Relaxed structures: P4/mmm BaNb7O9(001) on Im-3m Ta(100)

5 cells of BaNb7O9(001) on 8 of Ta(100), with [2-10] along [01-1]; the film is strained by −0.6% and −0.6% in the plane and +0.4% along its normal. The learned potential PET-MAD placed the film on the substrate, for up to three pairs of terminations. DFT then relaxed up to 6 Å on each side of the interface, with the rest of the substrate held and the rest of the film rigid, and the same atoms of each slab alone.

The interface (5 Ba, 35 Nb, 45 O and 56 Ta atoms), relaxed in r2SCAN+rVV10:
141
Lattice="6.588 6.588 0 -6.588 6.588 0 0 0 35.84" pbc="T T F"
Ta -0.006 3.293 6.82
Ta 3.288 3.293 6.82
Ta -3.3 6.587 6.82
Ta -0.006 6.587 6.82
Ta 3.288 6.587 6.82
Ta 6.582 6.587 6.82
Ta -0.006 9.881 6.82
Ta 3.288 9.881 6.82
Ta 1.643 1.644 8.26
Ta -1.651 4.938 8.26
Ta 1.643 4.938 8.26
Ta 4.937 4.938 8.26
Ta -1.651 8.232 8.26
Ta 1.643 8.232 8.26
Ta 4.937 8.232 8.26
Ta 1.643 11.526 8.26
Ta -0.002 3.292 9.926
Ta 3.292 3.292 9.926
Ta -3.296 6.586 9.926
Ta -0.002 6.586 9.926
Ta 3.292 6.586 9.926
Ta 6.586 6.586 9.926
Ta -0.002 9.88 9.926
Ta 3.292 9.88 9.926
Ta -1.647 1.647 11.604
Ta 1.647 1.647 11.604
Ta -4.941 4.941 11.604
Ta -1.647 4.941 11.604
Ta 1.647 4.941 11.604
Ta 4.941 4.941 11.604
Ta -1.647 8.235 11.604
Ta 1.647 8.235 11.604
Ta -0.024 0.03 13.225
Ta -3.273 3.305 13.248
Ta -0.008 3.316 13.248
Ta -3.284 6.569 13.25
Ta -0.019 6.581 13.25
Ta 3.266 6.563 13.226
Ta -3.268 9.854 13.227
Ta 0.03 9.908 13.227
Ta 1.647 1.648 14.868
Ta 1.623 4.851 14.857
Ta 4.941 4.943 14.899
Ta -4.917 5.032 14.857
Ta -1.556 8.213 14.86
Ta 1.648 8.235 14.867
Ta 4.851 8.261 14.854
Ta -1.647 4.943 15.011
Ta 3.058 6.268 16.528
Ta 6.263 6.825 16.528
Ta -2.975 9.65 16.527
Ta 0.233 10.205 16.527
Ta 0.115 3.346 16.568
Ta -3.416 6.537 16.568
Ta -0.052 6.708 16.57
Ta 3.346 9.764 16.567
Nb -1.652 4.941 18.373
O -2.553 3.079 18.608
O 0.211 4.041 18.607
O 2.929 5.665 18.599
O -3.514 5.844 18.608
O -0.75 6.804 18.608
O 5.659 6.951 18.599
O -2.375 9.522 18.599
O 0.357 10.806 18.599
Nb 2.223 3.648 18.678
Nb -5.526 6.235 18.679
Nb 3.641 7.656 18.68
Nb -0.36 8.817 18.678
O 1.642 1.648 18.799
O 1.641 8.236 18.799
Nb -2.324 2.977 20.739
Nb 0.314 4.27 20.739
O 4.936 4.942 20.712
Nb -3.618 5.614 20.739
Nb 2.954 5.602 20.7
Nb -0.98 6.908 20.739
Nb 5.597 6.924 20.699
Nb -2.312 9.547 20.7
Nb 0.331 10.87 20.7
Nb 1.642 1.648 20.773
O -0.348 2.307 20.775
O 0.983 6.246 20.775
O -2.956 7.577 20.775
Nb 1.642 8.236 20.774
O 2.3 10.226 20.775
Nb 2.303 3.638 22.812
Nb -1.652 4.942 22.808
O 2.964 5.604 22.84
Nb -5.608 6.247 22.812
O 5.597 6.914 22.84
Nb 3.631 7.575 22.812
Nb -0.348 8.898 22.812
O -2.314 9.558 22.84
O 0.32 10.869 22.84
O 1.642 1.648 22.895
O -2.316 2.971 22.853
O 0.319 4.277 22.853
O -3.623 5.608 22.853
O -0.987 6.914 22.853
O 1.642 8.236 22.895
O -0.336 2.311 24.903
O 4.934 4.946 24.903
O 0.982 6.263 24.903
O -2.971 7.581 24.903
O 2.299 10.216 24.903
Nb 1.64 1.646 24.992
Nb -2.313 2.964 24.992
Nb 0.327 4.285 24.993
Nb -3.625 5.602 24.993
Nb 2.957 5.599 24.992
Nb -0.996 6.917 24.992
Nb 5.598 6.92 24.993
Nb 1.645 8.238 24.993
Nb -2.308 9.555 24.993
Nb 0.322 10.869 24.992
Nb 2.3 3.631 26.992
Nb -1.653 4.948 26.992
Nb -5.606 6.266 26.992
Nb 3.618 7.584 26.992
Nb -0.335 8.901 26.992
O 1.639 1.652 27.102
O -2.314 2.97 27.102
O 0.323 4.288 27.102
O -3.63 5.606 27.102
O 2.956 5.605 27.102
O -0.997 6.923 27.102
O 5.594 6.923 27.102
O 1.641 8.241 27.102
O -2.312 9.558 27.102
O 0.321 10.875 27.102
Ba -0.336 2.315 28.954
O 2.298 3.627 29.047
O -1.655 4.945 29.047
Ba 4.935 4.95 28.954
O -5.608 6.263 29.047
Ba 0.982 6.268 28.954
Ba -2.971 7.585 28.954
O 3.615 7.58 29.047
O -0.338 8.898 29.047
Ba 2.299 10.22 28.954

The strained slab of P4/mmm BaNb7O9(001) alone (5 Ba, 35 Nb and 45 O atoms), relaxed in r2SCAN+rVV10:
85
Lattice="6.588 6.588 0 -6.588 6.588 0 0 0 24" pbc="T T F"
O 1.632 1.647 6.824
O -2.322 2.965 6.824
O 0.313 4.282 6.824
O -3.64 5.6 6.824
O 2.949 5.6 6.824
O -1.005 6.918 6.824
O 5.583 6.917 6.824
O 1.631 8.235 6.824
O -2.322 9.552 6.824
O 0.314 10.871 6.824
Nb 2.29 3.624 6.928
Nb -1.663 4.941 6.928
Nb -5.616 6.259 6.928
Nb 3.607 7.576 6.928
Nb -0.345 8.894 6.928
Nb 1.63 1.644 8.854
Nb -2.322 2.964 8.854
Nb 0.313 4.282 8.854
Nb -3.637 5.599 8.854
Nb 2.947 5.596 8.854
Nb -1.005 6.914 8.854
Nb 5.585 6.917 8.854
Nb 1.631 8.235 8.854
Nb -2.32 9.552 8.854
Nb 0.312 10.867 8.854
O -0.346 2.306 8.992
O 4.925 4.941 8.992
O 0.972 6.259 8.992
O -2.981 7.576 8.992
O 2.29 10.212 8.992
O 1.631 1.648 11.024
O -2.322 2.966 11.024
Nb 2.289 3.624 11.036
O 0.313 4.282 11.024
Nb -1.664 4.942 11.034
O -3.64 5.6 11.024
O 2.949 5.601 11.024
Nb -5.616 6.26 11.036
O -1.004 6.919 11.024
O 5.583 6.918 11.024
Nb 3.607 7.577 11.037
O 1.63 8.235 11.024
Nb -0.346 8.895 11.035
O -2.323 9.553 11.024
O 0.313 10.871 11.024
O -0.347 2.309 13.064
O 4.923 4.945 13.064
O 0.97 6.262 13.064
O -2.982 7.58 13.064
O 2.288 10.215 13.064
Nb 1.629 1.645 13.153
Nb -2.324 2.963 13.153
Nb 0.316 4.284 13.154
Nb -3.636 5.601 13.154
Nb 2.946 5.598 13.153
Nb -1.006 6.915 13.153
Nb 5.587 6.919 13.154
Nb 1.634 8.236 13.154
Nb -2.319 9.554 13.154
Nb 0.311 10.868 13.153
Nb 2.289 3.63 15.153
Nb -1.664 4.947 15.153
Nb -5.617 6.265 15.153
Nb 3.607 7.582 15.153
Nb -0.346 8.9 15.153
O 1.627 1.651 15.263
O -2.325 2.969 15.263
O 0.312 4.287 15.263
O -3.64 5.604 15.263
O 2.945 5.604 15.263
O -1.008 6.921 15.263
O 5.583 6.922 15.263
O 1.63 8.24 15.263
O -2.323 9.557 15.263
O 0.31 10.874 15.263
Ba -0.347 2.313 17.115
Ba 4.924 4.949 17.115
Ba 0.971 6.266 17.115
Ba -2.982 7.584 17.115
Ba 2.288 10.219 17.115
O 2.287 3.626 17.208
O -1.666 4.944 17.208
O -5.619 6.261 17.208
O 3.604 7.579 17.208
O -0.348 8.897 17.208

The interface (5 Ba, 35 Nb, 45 O and 56 Ta atoms), relaxed in r2SCAN+rVV10:
141
Lattice="6.588 6.588 0 -6.588 6.588 0 0 0 35.84" pbc="T T F"
Ta -0.006 3.293 6.63
Ta 3.288 3.293 6.63
Ta -3.3 6.587 6.63
Ta -0.006 6.587 6.63
Ta 3.288 6.587 6.63
Ta 6.582 6.587 6.63
Ta -0.006 9.881 6.63
Ta 3.288 9.881 6.63
Ta 1.643 1.644 8.069
Ta -1.651 4.938 8.069
Ta 1.643 4.938 8.069
Ta 4.937 4.938 8.069
Ta -1.651 8.232 8.069
Ta 1.643 8.232 8.069
Ta 4.937 8.232 8.069
Ta 1.643 11.526 8.069
Ta -0.002 3.292 9.736
Ta 3.292 3.292 9.736
Ta -3.296 6.586 9.736
Ta -0.002 6.586 9.736
Ta 3.292 6.586 9.736
Ta 6.586 6.586 9.736
Ta -0.002 9.88 9.736
Ta 3.292 9.88 9.736
Ta -1.647 1.647 11.414
Ta 1.647 1.647 11.414
Ta -4.941 4.941 11.414
Ta -1.647 4.941 11.414
Ta 1.647 4.941 11.414
Ta 4.941 4.941 11.414
Ta -1.647 8.235 11.414
Ta 1.647 8.235 11.414
Ta 0.035 3.359 12.993
Ta 3.307 6.548 13.042
Ta -3.295 6.625 13.034
Ta 3.253 9.855 13.001
Ta 0.03 13.116 13.006
Ta 3.349 3.352 13.076
Ta -0.037 6.618 13.066
Ta -0.025 9.814 13.137
Ta -1.583 1.592 14.515
Ta -1.816 4.933 14.607
Ta -4.842 8.297 14.637
Ta 1.659 11.443 14.704
Ta 1.642 5.163 14.792
Ta 1.606 8.103 14.797
Ta -1.526 11.485 14.776
Ta -1.73 8.323 14.929
Ta -0.012 3.381 15.809
Ta 3.337 9.558 16.21
Ta -6.3 6.647 16.267
Ta -3.516 6.609 16.317
Ta 3.797 6.783 16.355
Ta 3.175 3.793 16.534
Ta 0.161 9.755 16.511
Ta -0.674 6.246 16.62
O 3.66 8.299 17.823
O -4.951 6.688 17.913
O 3.033 4.026 18.509
O 0.259 9.672 18.499
O -0.792 5.811 18.568
Ba 0.382 3.016 18.875
Ba -3.663 4.38 18.938
Ba 1.634 6.981 18.903
Ba -2.233 8.262 19.001
Ba -1.028 12.104 19.01
O -0.334 1.018 20.665
O 2.292 2.312 20.705
O -1.639 3.647 20.666
O 1.003 4.957 20.697
O -2.963 6.284 20.701
O 3.617 6.291 20.688
O -0.301 7.609 20.731
O 2.321 8.935 20.699
O -1.646 10.223 20.736
O 0.998 11.567 20.706
Nb 2.962 4.281 20.819
Nb -0.956 5.636 20.811
Nb 0.34 9.587 20.834
Nb -4.947 6.942 20.858
Nb 4.275 8.271 20.85
Nb -0.328 1.017 22.791
Nb 2.309 2.33 22.806
Nb -1.639 3.647 22.791
Nb 0.993 4.969 22.802
O 5.605 5.628 22.849
Nb -2.954 6.285 22.801
Nb 3.628 6.285 22.795
Nb -0.323 7.596 22.814
Nb 2.32 8.921 22.803
Nb -1.645 10.239 22.816
Nb 0.995 11.558 22.809
O 0.334 2.991 22.854
O -3.615 4.31 22.854
O 1.655 6.945 22.856
O -2.3 8.261 22.853
O -0.324 1.013 24.92
O 2.309 2.336 24.919
O -1.644 3.653 24.919
Nb 2.973 4.31 24.887
O 0.994 4.966 24.92
Nb -0.98 5.627 24.887
O -2.959 6.283 24.92
O 3.627 6.289 24.919
Nb -4.933 6.945 24.887
O -0.326 7.606 24.919
Nb 4.291 8.262 24.887
O 2.311 8.918 24.92
Nb 0.338 9.58 24.887
O -1.642 10.236 24.92
O 0.991 11.559 24.919
O 0.338 2.992 26.94
O -3.615 4.31 26.94
O 5.608 5.627 26.94
O 1.655 6.945 26.94
O -2.297 8.262 26.94
Nb -0.322 1.016 27.111
Nb 2.31 2.325 27.112
Nb -1.642 3.643 27.112
Nb 0.996 4.969 27.111
Nb -2.957 6.287 27.111
Nb 3.628 6.278 27.112
Nb -0.325 7.596 27.112
Nb 2.313 8.922 27.111
Nb -1.64 10.239 27.111
Nb 0.993 11.548 27.112
Nb 2.974 4.316 29.016
Nb -0.979 5.633 29.016
Nb -4.931 6.951 29.016
Nb 4.292 8.268 29.016
Nb 0.339 9.586 29.016
O -0.323 1.02 29.147
O 2.312 2.333 29.148
O -1.64 3.651 29.148
O 0.994 4.973 29.147
O -2.958 6.29 29.147
O 3.63 6.286 29.148
O -0.323 7.604 29.148
O 2.312 8.925 29.147
O -1.641 10.243 29.147
O 0.995 11.557 29.148

The strained slab of P4/mmm BaNb7O9(001) alone (5 Ba, 35 Nb and 45 O atoms), relaxed in r2SCAN+rVV10:
85
Lattice="6.588 6.588 0 -6.588 6.588 0 0 0 24" pbc="T T F"
O 2.972 4.339 6.769
O -0.981 5.657 6.769
O -4.934 6.974 6.769
O 4.289 8.292 6.769
O 0.336 9.609 6.769
Ba 0.334 3.023 6.897
Ba -3.619 4.34 6.897
Ba 5.605 5.658 6.897
Ba 1.652 6.976 6.897
Ba -2.301 8.293 6.897
O -0.323 1.046 8.753
O 2.311 2.364 8.753
O -1.641 3.681 8.753
Nb 2.97 4.34 8.827
O 0.994 4.999 8.753
Nb -0.982 5.658 8.827
O -2.958 6.317 8.753
O 3.629 6.317 8.753
Nb -4.935 6.975 8.827
O -0.324 7.634 8.753
Nb 4.288 8.293 8.827
O 2.312 8.952 8.753
Nb 0.335 9.61 8.827
O -1.641 10.27 8.753
O 0.994 11.587 8.753
Nb -0.324 1.046 10.863
Nb 2.312 2.363 10.863
O 0.335 3.022 10.914
Nb -1.641 3.68 10.863
O -3.618 4.34 10.914
Nb 0.994 4.998 10.863
O 5.606 5.657 10.914
Nb -2.959 6.316 10.863
Nb 3.629 6.316 10.863
O 1.653 6.975 10.914
Nb -0.324 7.633 10.863
O -2.3 8.293 10.914
Nb 2.311 8.951 10.863
Nb -1.641 10.269 10.863
Nb 0.994 11.586 10.863
O -0.324 1.044 12.985
O 2.308 2.367 12.984
O -1.644 3.684 12.984
Nb 2.973 4.341 12.952
O 0.993 4.997 12.985
Nb -0.98 5.658 12.952
O -2.96 6.314 12.985
O 3.626 6.319 12.984
Nb -4.933 6.976 12.952
O -0.327 7.637 12.984
Nb 4.29 8.293 12.952
O 2.311 8.949 12.985
Nb 0.337 9.611 12.952
O -1.642 10.267 12.985
O 0.991 11.59 12.984
O 0.337 3.023 15.005
O -3.616 4.34 15.005
O 5.608 5.658 15.005
O 1.655 6.976 15.005
O -2.298 8.293 15.005
Nb -0.322 1.047 15.176
Nb 2.31 2.356 15.177
Nb -1.643 3.674 15.177
Nb 0.995 5 15.176
Nb -2.958 6.317 15.176
Nb 3.628 6.309 15.177
Nb -0.325 7.626 15.177
Nb 2.313 8.953 15.176
Nb -1.64 10.27 15.176
Nb 0.992 11.579 15.177
Nb 2.974 4.346 17.081
Nb -0.979 5.664 17.081
Nb -4.932 6.982 17.081
Nb 4.291 8.299 17.081
Nb 0.339 9.617 17.081
O -0.324 1.051 17.212
O 2.312 2.364 17.212
O -1.641 3.682 17.212
O 0.994 5.004 17.212
O -2.959 6.321 17.212
O 3.63 6.317 17.212
O -0.323 7.635 17.212
O 2.311 8.956 17.212
O -1.641 10.274 17.212
O 0.995 11.588 17.212
